Relaxed crystal structures

CuTa2S4 (P3m1), relaxed in r2SCAN+rVV10:
{"group": "P3m1", "cell": {"a": 3.348, "c": 12.685}, "sites": [["Cu", "1a", 0, 0, 0], ["Ta", "1a", 0, 0, 0.226], ["Ta", "1b", "1/3", "2/3", 0.7053], ["S", "1a", 0, 0, 0.5863], ["S", "1a", 0, 0, 0.8282], ["S", "1b", "1/3", "2/3", 0.0997], ["S", "1b", "1/3", "2/3", 0.3457]]}

CuTa3S6 (P6322), relaxed in r2SCAN+rVV10:
{"group": "P6_322", "cell": {"a": 5.774, "c": 12.115}, "sites": [["Cu", "2c", "1/3", "2/3", 0.25], ["Ta", "2a", 0, 0, 0], ["Ta", "4f", "1/3", "2/3", 0.9994], ["S", "12i", 0.3337, 0.0049, 0.3719]]}

LiCuTa2S4 (Pnnm), relaxed in r2SCAN+rVV10:
{"group": "Pnnm", "cell": {"a": 5.802, "b": 12.546, "c": 3.352}, "sites": [["Cu", "2a", 0, 0, 0], ["Li", "2c", 0, 0.5, 0], ["Ta", "4g", 0.0022, 0.2486, 0], ["S", "4g", 0.3386, 0.1261, 0], ["S", "4g", 0.3321, 0.3764, 0]]}

CuHfTa2S6 (P63/mcm), relaxed in r2SCAN+rVV10:
{"group": "P6_3/mcm", "cell": {"a": 5.841, "c": 12.085}, "sites": [["Cu", "2b", 0, 0, 0], ["Hf", "2a", 0, 0, 0.25], ["Ta", "4c", "1/3", "2/3", 0.25], ["S", "12k", 0.3435, 0, 0.1202]]}

CuTa3S6 (P63/mcm), relaxed in r2SCAN+rVV10:
{"group": "P6_3/mcm", "cell": {"a": 5.773, "c": 12.135}, "sites": [["Cu", "2b", 0, 0, 0], ["Ta", "2a", 0, 0, 0.25], ["Ta", "4c", "1/3", "2/3", 0.25], ["S", "12k", 0.3372, 0, 0.1221]]}

CuTaMo2S6 (P63/mcm), relaxed in r2SCAN+rVV10:
{"group": "P6_3/mcm", "cell": {"a": 5.625, "c": 12.31}, "sites": [["Cu", "2b", 0, 0, 0], ["Ta", "2a", 0, 0, 0.25], ["Mo", "4c", "1/3", "2/3", 0.25], ["S", "12k", 0.3412, 0, 0.1238]]}

CuTi2TaS6 (P-31m), relaxed in r2SCAN+rVV10:
{"group": "P-31m", "cell": {"a": 5.869, "c": 5.874}, "sites": [["Cu", "1b", 0, 0, 0.5], ["Ta", "1a", 0, 0, 0], ["Ti", "2c", "1/3", "2/3", 0], ["S", "6k", 0.3383, 0, 0.2506]]}

CuTaMo2S6 (P63/mcm), relaxed in PBE:
{"group": "P6_3/mcm", "cell": {"a": 5.651, "c": 12.567}, "sites": [["Cu", "2b", 0, 0, 0], ["Ta", "2a", 0, 0, 0.25], ["Mo", "4c", "1/3", "2/3", 0.25], ["S", "12k", 0.341, 0, 0.1259]]}

CuTaMoS4 (Pmma), relaxed in PBE:
{"group": "Pmma", "cell": {"a": 12.541, "b": 3.309, "c": 5.696}, "sites": [["Cu", "2a", 0, 0, 0], ["Ta", "2e", 0.25, 0, 0.994], ["Mo", "2f", 0.25, 0.5, 0.4843], ["S", "4i", 0.1258, 0, 0.3291], ["S", "4j", 0.1251, 0.5, 0.8154]]}

CuTaW2S6 (P63/mcm), relaxed in PBE:
{"group": "P6_3/mcm", "cell": {"a": 5.643, "c": 12.633}, "sites": [["Cu", "2b", 0, 0, 0], ["Ta", "2a", 0, 0, 0.25], ["W", "4c", "1/3", "2/3", 0.25], ["S", "12k", 0.342, 0, 0.126]]}

CuTa2WS6 (P6322), relaxed in PBE:
{"group": "P6_322", "cell": {"a": 5.739, "c": 12.408}, "sites": [["Cu", "2c", "1/3", "2/3", 0.25], ["W", "2a", 0, 0, 0], ["Ta", "4f", "1/3", "2/3", 1.0008], ["S", "12i", 0.3296, 0.0057, 0.3747]]}

CuTaW2S6 (P63/mcm), relaxed in r2SCAN+rVV10:
{"group": "P6_3/mcm", "cell": {"a": 5.611, "c": 12.361}, "sites": [["Cu", "2b", 0, 0, 0], ["Ta", "2a", 0, 0, 0.25], ["W", "4c", "1/3", "2/3", 0.25], ["S", "12k", 0.3426, 0, 0.1239]]}
